Relaxed surfaces of Ni5Sn12 (P4/mmm)

Miller indices refer to the conventional cell with roughly a = 4.4 Å, c = 18.6 Å. A slab's termination, or an adsorbate's site, needn't be the most stable one. Unless it was free, the lattice is the bulk crystal's, which may come from another functional.

A (001) slab (Ni5Sn12), relaxed in r2SCAN:
17
Lattice="4.3955 0 0 0 4.3955 0 0 0 29.8619" pbc="T T F"
Sn 2.198 0 7.18
Sn 0 2.198 7.18
Ni 2.198 2.198 8.855
Sn 2.198 0 10.289
Sn 0 2.198 10.289
Ni 0 0 11.831
Sn 2.198 0 13.375
Sn 0 2.198 13.375
Ni 2.198 2.198 14.931
Sn 2.198 0 16.487
Sn 0 2.198 16.487
Ni 0 0 18.031
Sn 2.198 0 19.573
Sn 0 2.198 19.573
Ni 2.198 2.198 21.007
Sn 2.198 0 22.682
Sn 0 2.198 22.682

A (001) slab with H added as an adsorbate (HNi10Sn24), relaxed in r2SCAN with the first 24 atoms held:
35
Lattice="4.3955 4.3955 0 -4.3955 4.3955 0 0 0 29.8619" pbc="T T F"
Sn 0 2.198 5.93
Sn -2.198 4.396 5.93
Sn 2.198 4.396 5.93
Sn 0 6.593 5.93
Ni -2.198 2.198 7.605
Ni 2.198 2.198 7.605
Sn 0 2.198 9.039
Sn -2.198 4.396 9.039
Sn 2.198 4.396 9.039
Sn 0 6.593 9.039
Ni 0 0 10.581
Ni 0 4.396 10.581
Sn 0 2.198 12.125
Sn -2.198 4.396 12.125
Sn 2.198 4.396 12.125
Sn 0 6.593 12.125
Ni -2.198 2.198 13.681
Ni 2.198 2.198 13.681
Sn 0 2.198 15.237
Sn -2.198 4.396 15.237
Sn 2.198 4.396 15.237
Sn 0 6.593 15.237
Ni 0 0 16.781
Ni 0 4.396 16.781
Sn 0 2.186 18.261
Sn -2.195 4.4 18.341
Sn 2.195 4.4 18.341
Sn 0 6.599 18.387
Ni -2.136 2.212 19.829
Ni 2.136 2.212 19.829
Sn 0 2.488 21.4
Sn -2.269 4.468 21.413
Sn 2.269 4.468 21.413
Sn 0 6.627 21.527
H 0 2.088 23.095

A (001) slab with H added as an adsorbate (HNi10Sn24), relaxed in r2SCAN with the first 24 atoms held:
35
Lattice="4.3955 4.3955 0 -4.3955 4.3955 0 0 0 29.8619" pbc="T T F"
Sn 0 2.198 5.93
Sn -2.198 4.396 5.93
Sn 2.198 4.396 5.93
Sn 0 6.593 5.93
Ni -2.198 2.198 7.605
Ni 2.198 2.198 7.605
Sn 0 2.198 9.039
Sn -2.198 4.396 9.039
Sn 2.198 4.396 9.039
Sn 0 6.593 9.039
Ni 0 0 10.581
Ni 0 4.396 10.581
Sn 0 2.198 12.125
Sn -2.198 4.396 12.125
Sn 2.198 4.396 12.125
Sn 0 6.593 12.125
Ni -2.198 2.198 13.681
Ni 2.198 2.198 13.681
Sn 0 2.198 15.237
Sn -2.198 4.396 15.237
Sn 2.198 4.396 15.237
Sn 0 6.593 15.237
Ni 0 0 16.781
Ni 0 4.396 16.781
Sn -0.025 2.185 18.305
Sn -2.21 4.371 18.305
Sn 2.189 4.398 18.353
Sn 0.003 6.585 18.353
Ni 2.174 2.174 19.707
Ni -2.186 2.21 19.894
Sn 0.106 2.343 21.415
Sn -2.052 4.502 21.415
Sn 2.262 4.381 21.472
Sn -0.015 6.657 21.472
H 0.921 0.921 22.505
